Relaxed structures: Im-3m Li(110) on C2/m TaSb2(20-1)

15 cells of Li(110) on 5 of TaSb2(20-1), with [1-11] along [132]; the film is strained by +3.0% and +0.7% in the plane and −1.5% along its normal. The learned potential PET-MAD placed the film on the substrate, for up to three pairs of terminations. DFT then relaxed up to 6 Å on each side of the interface, with the rest of the substrate held and the rest of the film rigid, and the same atoms of each slab alone.

The interface (Li75Sb60Ta30), relaxed in r2SCAN+rVV10:
165
Lattice="-5.5078 -7.2341 0 12.8515 -7.2341 0 0 0 38.4" pbc="T T F"
Sb -3.677 -7.962 6.925
Sb -0.006 -7.962 6.925
Sb 3.666 -7.962 6.925
Sb 7.338 -7.962 6.925
Sb 11.01 -7.962 6.925
Sb 3.668 -12.014 7.174
Sb 7.339 -12.014 7.174
Sb -1.84 -4.779 7.174
Sb 1.832 -4.779 7.174
Sb 5.503 -4.779 7.174
Ta 1.83 -9.907 8.04
Ta 5.502 -9.907 8.04
Ta 9.174 -9.907 8.04
Ta -0.006 -2.673 8.04
Ta 3.666 -2.673 8.04
Ta 7.34 -14.312 9.103
Ta -1.839 -7.077 9.103
Ta 1.832 -7.077 9.103
Ta 5.504 -7.077 9.103
Ta 9.176 -7.077 9.103
Sb 5.502 -12.23 9.649
Sb -3.677 -4.996 9.649
Sb -0.005 -4.996 9.649
Sb 3.666 -4.996 9.649
Sb 7.338 -4.996 9.649
Sb -0.003 -9.118 10.074
Sb 3.669 -9.118 10.074
Sb 7.341 -9.118 10.074
Sb 11.013 -9.118 10.074
Sb 1.833 -1.884 10.074
Sb -1.836 -7.261 12.017
Sb 1.836 -7.261 12.017
Sb 5.508 -7.261 12.017
Sb 9.18 -7.261 12.017
Sb 0 -0.027 12.017
Sb 5.508 -11.389 12.339
Sb 9.18 -11.389 12.339
Sb 0 -4.155 12.339
Sb 3.672 -4.155 12.339
Sb 7.344 -4.155 12.339
Ta 0 -9.311 12.976
Ta 3.672 -9.311 12.976
Ta 7.344 -9.311 12.976
Ta 11.016 -9.311 12.976
Ta 1.836 -2.077 12.976
Ta -3.672 -6.432 14.123
Ta 0 -6.432 14.123
Ta 3.672 -6.432 14.123
Ta 7.344 -6.432 14.123
Ta 11.016 -6.432 14.123
Sb 3.672 -11.588 14.761
Sb 7.344 -11.588 14.761
Sb -1.836 -4.354 14.761
Sb 1.836 -4.354 14.761
Sb 5.508 -4.354 14.761
Sb -1.836 -8.482 15.083
Sb 1.836 -8.482 15.083
Sb 5.508 -8.482 15.083
Sb 9.18 -8.482 15.083
Sb 0 -1.248 15.083
Sb -3.674 -6.622 17.037
Sb 0.003 -6.621 17.058
Sb 3.661 -6.614 17.054
Sb 7.35 -6.621 17.054
Sb 11.011 -6.616 17.051
Sb 7.325 -10.734 17.439
Sb -1.843 -3.508 17.44
Sb 5.486 -3.513 17.447
Sb 3.658 -10.747 17.452
Sb 1.816 -3.515 17.466
Ta -1.838 -8.671 18.062
Ta 1.831 -8.673 18.058
Ta 5.505 -8.663 18.058
Ta 9.187 -8.67 18.055
Ta -0.003 -1.434 18.056
Ta 7.333 -13.024 19.095
Ta -1.843 -5.805 19.099
Ta 5.499 -5.809 19.102
Ta 9.181 -5.803 19.144
Ta 1.817 -5.794 19.157
Sb 1.845 -11.023 19.977
Sb 5.513 -10.978 20.033
Sb 9.192 -11.033 19.961
Sb -3.692 -7.75 20.087
Sb -0.006 -7.819 20.13
Sb 3.656 -7.778 20.104
Sb 7.345 -7.806 20.123
Sb 11.024 -7.792 20.123
Sb -0.018 -3.775 20.051
Sb 3.679 -3.776 20.051
Li 5.785 -12.94 21.892
Li -1.989 -8.71 21.888
Li -0.357 -5.863 21.919
Li -3.703 -5.794 21.929
Li 4.002 -5.754 21.912
Li 7.127 -5.803 21.88
Li 0.176 -10.403 22.021
Li 7.5 -10.375 21.961
Li 5.406 -8.569 21.971
Li 0.07 -1.323 21.994
Li 3.592 -10.926 22.074
Li 9.232 -7.776 22.146
Li 1.783 -3.971 22.09
Li -1.962 -3.318 22.056
Li 1.903 -7.825 22.169
Li -3.282 -7.698 24.445
Li 6.779 -13.794 24.533
Li 8.611 -11.36 24.508
Li 5.581 -10.587 24.466
Li -0.211 -8.351 24.462
Li 7.346 -8.105 24.469
Li 4.402 -7.18 24.525
Li 1.635 -5.956 24.544
Li 9.235 -5.705 24.512
Li 6.306 -4.796 24.544
Li 3.551 -3.615 24.456
Li 2.575 -9.603 24.564
Li 10.43 -8.947 24.592
Li -1.476 -5.245 24.567
Li 0.386 -2.906 24.551
Li 6.132 -12.175 26.912
Li 3.194 -11.21 26.912
Li 0.257 -10.246 26.912
Li 7.968 -9.764 26.912
Li 5.03 -8.799 26.912
Li 2.093 -7.834 26.912
Li 9.803 -7.352 26.912
Li -0.845 -6.87 26.912
Li 6.866 -6.388 26.912
Li -3.782 -5.905 26.912
Li 3.929 -5.423 26.912
Li 0.991 -4.458 26.912
Li -1.946 -3.494 26.912
Li 2.827 -2.047 26.912
Li -0.11 -1.083 26.912
Li 6.684 -13.862 29.302
Li 8.52 -11.45 29.302
Li 5.582 -10.486 29.302
Li 2.645 -9.521 29.302
Li 10.355 -9.039 29.302
Li -0.293 -8.557 29.302
Li 7.418 -8.074 29.302
Li -3.23 -7.592 29.302
Li 4.481 -7.11 29.302
Li 1.543 -6.145 29.302
Li 9.254 -5.663 29.302
Li -1.394 -5.181 29.302
Li 6.316 -4.698 29.302
Li 3.379 -3.734 29.302
Li 0.442 -2.769 29.302
Li 6.13 -12.174 31.64
Li 3.192 -11.209 31.64
Li 0.255 -10.245 31.64
Li 7.966 -9.762 31.64
Li 5.028 -8.798 31.64
Li 2.091 -7.833 31.64
Li 9.802 -7.351 31.64
Li -0.847 -6.869 31.64
Li 6.864 -6.386 31.64
Li -3.784 -5.904 31.64
Li 3.927 -5.422 31.64
Li 0.989 -4.457 31.64
Li -1.948 -3.493 31.64
Li 2.825 -2.046 31.64
Li -0.112 -1.081 31.64

The strained slab of Im-3m Li(110) alone (Li75), relaxed in r2SCAN+rVV10:
75
Lattice="-5.5078 -7.2341 0 12.8515 -7.2341 0 0 0 23.04" pbc="T T F"
Li 6.119 -12.157 6.795
Li 3.181 -11.193 6.795
Li 0.244 -10.228 6.795
Li 7.955 -9.746 6.795
Li 5.017 -8.781 6.795
Li 2.08 -7.817 6.795
Li 9.79 -7.335 6.795
Li -0.858 -6.852 6.795
Li 6.853 -6.37 6.795
Li -3.796 -5.888 6.795
Li 3.915 -5.405 6.795
Li 0.978 -4.441 6.795
Li -1.96 -3.476 6.795
Li 2.814 -2.03 6.795
Li -0.124 -1.065 6.795
Li 6.674 -13.845 9.132
Li 8.51 -11.434 9.132
Li 5.572 -10.469 9.132
Li 2.635 -9.504 9.132
Li 10.346 -9.022 9.132
Li -0.303 -8.54 9.132
Li 7.408 -8.057 9.132
Li -3.24 -7.575 9.132
Li 4.471 -7.093 9.132
Li 1.533 -6.128 9.132
Li 9.244 -5.646 9.132
Li -1.404 -5.164 9.132
Li 6.307 -4.682 9.132
Li 3.369 -3.717 9.132
Li 0.432 -2.752 9.132
Li 6.121 -12.159 11.517
Li 3.184 -11.194 11.517
Li 0.246 -10.23 11.517
Li 7.957 -9.748 11.517
Li 5.02 -8.783 11.517
Li 2.082 -7.819 11.517
Li 9.793 -7.336 11.517
Li -0.855 -6.854 11.517
Li 6.856 -6.372 11.517
Li -3.793 -5.889 11.517
Li 3.918 -5.407 11.517
Li 0.981 -4.442 11.517
Li -1.957 -3.478 11.517
Li 2.817 -2.031 11.517
Li -0.121 -1.067 11.517
Li 6.673 -13.846 13.906
Li 8.509 -11.434 13.906
Li 5.572 -10.47 13.906
Li 2.634 -9.505 13.906
Li 10.345 -9.023 13.906
Li -0.303 -8.541 13.906
Li 7.408 -8.058 13.906
Li -3.241 -7.576 13.906
Li 4.47 -7.094 13.906
Li 1.533 -6.129 13.906
Li 9.244 -5.647 13.906
Li -1.405 -5.165 13.906
Li 6.306 -4.682 13.906
Li 3.369 -3.718 13.906
Li 0.431 -2.753 13.906
Li 6.119 -12.158 16.245
Li 3.182 -11.193 16.245
Li 0.244 -10.229 16.245
Li 7.955 -9.746 16.245
Li 5.018 -8.782 16.245
Li 2.08 -7.817 16.245
Li 9.791 -7.335 16.245
Li -0.857 -6.853 16.245
Li 6.854 -6.37 16.245
Li -3.795 -5.888 16.245
Li 3.916 -5.406 16.245
Li 0.979 -4.441 16.245
Li -1.959 -3.477 16.245
Li 2.815 -2.03 16.245
Li -0.123 -1.066 16.245
